Crystal record: V6PtIn (Pm-3)

The starting structure is a guess, made by putting other elements into a known structure and scaling its cell.

How was it computed?
The geometry is from r2SCAN (our DFT code, 500 eV cutoff) under symmetry constraints. Single-point runs followed with the hybrid HSE06 (our DFT code). Values from PBEsol (our DFT code) and the machine-learned potential MACE-MPA-0 follow a separate relaxation.

Computing times, on virtual CPUs of a shared Intel Xeon server
Method | k-points | One run
r2SCAN (our DFT code) | 7×7×7 | 54 s on 1 CPU
PBEsol (our DFT code) | 7×7×7 | 29 s on 1 CPU
MS-PBEl (VASP) | 7×7×7 | not given
r2SCAN+D3(BJ) (our DFT code) | 7×7×7 | 26 s on 1 CPU
HSE06 (our DFT code) | 6×6×6 | 73 s on 4 CPUs
MACE-MPA-0 | n/a | under 1 s on 1 CPU
PBEsol+DMFT (w2dynamics) | 10×10×10 | not given
One run is the wall time to compute the 8-atom cell from scratch, at fixed geometry with those k-points, plus any analysis of its bands, orbitals and charges, which differs between methods. DMFT's k-points and times are for primitive cells, which can have fewer atoms, and one run covers its bands and all the iterations of its loop.

HSE06 tends to make a metal's bands too wide and its moments too large, so a GGA is often nearer to measurement. The density of states is a broadened average over interpolated bands, and can be 20% or more from the value at the Fermi level itself. A review of the runs doubts the density of states from r2SCAN (our DFT code), r2SCAN+D3(BJ) (our DFT code) and MS-PBEl (VASP), as the average over energy may be far from the value at the Fermi level itself, and can even change the other way.

What does the calculation predict?
Property | r2SCAN | HSE06 | PBEsol | MACE-MPA-0
Formation energy (eV/atom) | −0.187 | n/a | −0.163 | −0.127
Volume per atom (Å³) | 14.33 | n/a | 14.04 | 14.65
Bulk modulus (GPa) | n/a | n/a | 201 | 160
Density of states at E_F (states/eV per atom) | 1.24 | 0.71 | 1.43 | n/a
Shear modulus (GPa) | n/a | n/a | 86 | 60
Debye temperature from elasticity (K) | n/a | n/a | 424 | 358

It has no band gap in r2SCAN, and the states at the Fermi level are mainly V d. It has none in HSE06 either. Dynamical mean-field theory (PBEsol+DMFT in w2dynamics; U = 4.9 eV and J = 0.64 eV on V d) describes the paramagnet at 600 K. Such results depend on U and J. The paramagnet is a Fermi liquid. It has a mass enhancement of 1.4 and no large unscreened d moment.

What is known of its stability?
At 0 K, PBEsol in the program VASP finds no imaginary vibration at the zone centre.

Where are the atoms?
The crystal is cubic (Pm-3). Its primitive cell in JSON:
{"lattice_angstrom": [[4.8574, 0.0, 0.0], [0.0, 4.8574, 0.0], [0.0, 0.0, 4.8574]], "species": ["V", "V", "V", "V", "V", "V", "In", "Pt"], "fractional": [[0.2396, 0.0, 0.5], [0.7604, 0.0, 0.5], [0.5, 0.2396, 0.0], [0.5, 0.7604, 0.0], [0.0, 0.5, 0.2396], [0.0, 0.5, 0.7604], [0.5, 0.5, 0.5], [0.0, 0.0, 0.0]]}